Relaxed surfaces of MgF2 (Pa-3)

Miller indices refer to the conventional cell with roughly a = 5.0 Å. A slab's termination, or an adsorbate's site, needn't be the most stable one. Unless it was free, the lattice is the bulk crystal's, which may come from another functional.

A (111) slab (24 F and 12 Mg atoms), relaxed in r2SCAN:
36
Lattice="6.9802 0 0 3.4901 6.045 0 0 0 21.9627" pbc="T T F"
F 4.538 0.576 7.174
F 1.72 1.827 7.174
F 4.213 3.642 7.174
F 6.98 4.03 7.884
F 0 0 8.017
Mg 3.49 2.015 7.965
Mg 7.083 2.009 8.18
Mg 5.179 4.952 8.18
Mg 8.679 5.129 8.18
F 2.836 0.293 9.095
F 5.309 2.31 9.095
F 2.325 3.442 9.095
F 7.663 1.622 10.028
F 4.554 4.643 10.028
F 8.724 5.825 10.028
F 6.98 4.03 10.865
Mg 0 0 10.981
Mg 3.49 0 10.981
Mg 1.745 3.023 10.981
Mg 5.235 3.023 10.981
F 3.49 2.015 11.098
F 1.746 0.22 11.935
F 5.916 1.402 11.935
F 2.807 4.423 11.935
F 8.145 2.603 12.868
F 5.162 3.735 12.868
F 7.634 5.752 12.868
Mg 1.791 0.916 13.783
Mg 5.292 1.093 13.783
Mg 3.388 4.036 13.783
F 0 0 13.945
Mg 6.98 4.03 13.998
F 3.49 2.015 14.079
F 6.258 2.403 14.789
F 8.75 4.218 14.789
F 5.933 5.469 14.789

A (111) slab with CO added as an adsorbate (1 C, 24 F, 12 Mg and 1 O atoms), relaxed in r2SCAN with the first 21 atoms held:
38
Lattice="6.9802 0 0 3.4901 6.045 0 0 0 21.9627" pbc="T T F"
F 4.538 0.576 5.924
F 1.72 1.827 5.924
F 4.213 3.642 5.924
F 6.98 4.03 6.634
Mg 3.49 2.015 6.715
F 0 0 6.767
Mg 7.083 2.009 6.93
Mg 5.179 4.952 6.93
Mg 8.679 5.129 6.93
F 2.836 0.293 7.845
F 5.309 2.31 7.845
F 2.325 3.442 7.845
F 7.663 1.622 8.778
F 4.554 4.643 8.778
F 8.724 5.825 8.778
F 6.98 4.03 9.615
Mg 0 0 9.731
Mg 3.49 0 9.731
Mg 1.745 3.023 9.731
Mg 5.235 3.023 9.731
F 3.49 2.015 9.848
F 1.744 0.235 10.716
F 5.917 1.402 10.678
F 2.809 4.42 10.68
F 8.125 2.613 11.621
F 5.163 3.74 11.596
F 7.656 5.727 11.61
Mg 5.282 1.093 12.508
Mg 3.389 4.03 12.517
Mg 1.768 0.932 12.609
Mg 6.984 4.018 12.704
F 10.44 6.034 12.709
F 3.512 2.015 12.783
F 6.195 2.424 13.543
F 5.941 5.421 13.526
F 8.753 4.18 13.556
C 1.4 1.697 14.839
O 1.25 1.961 15.92

A (111) slab with CO added as an adsorbate (1 C, 24 F, 12 Mg and 1 O atoms), relaxed in r2SCAN with the first 21 atoms held:
38
Lattice="6.9802 0 0 3.4901 6.045 0 0 0 21.9627" pbc="T T F"
F 4.538 0.576 5.924
F 1.72 1.827 5.924
F 4.213 3.642 5.924
F 6.98 4.03 6.634
Mg 3.49 2.015 6.715
F 0 0 6.767
Mg 7.083 2.009 6.93
Mg 5.179 4.952 6.93
Mg 8.679 5.129 6.93
F 2.836 0.293 7.845
F 5.309 2.31 7.845
F 2.325 3.442 7.845
F 7.663 1.622 8.778
F 4.554 4.643 8.778
F 8.724 5.825 8.778
F 6.98 4.03 9.615
Mg 0 0 9.731
Mg 3.49 0 9.731
Mg 1.745 3.023 9.731
Mg 5.235 3.023 9.731
F 3.49 2.015 9.848
F 1.747 0.217 10.685
F 5.907 1.394 10.705
F 2.807 4.424 10.68
F 8.144 2.597 11.594
F 5.165 3.75 11.609
F 7.638 5.74 11.628
Mg 1.786 0.92 12.525
Mg 3.391 4.03 12.515
Mg 5.292 1.084 12.585
Mg 6.988 4.041 12.712
F 3.493 6.033 12.71
F 3.487 2.021 12.802
F 6.297 2.428 13.52
F 8.76 4.157 13.535
F 5.932 5.472 13.541
O 4.83 0.518 14.865
C 4.647 0.228 15.94
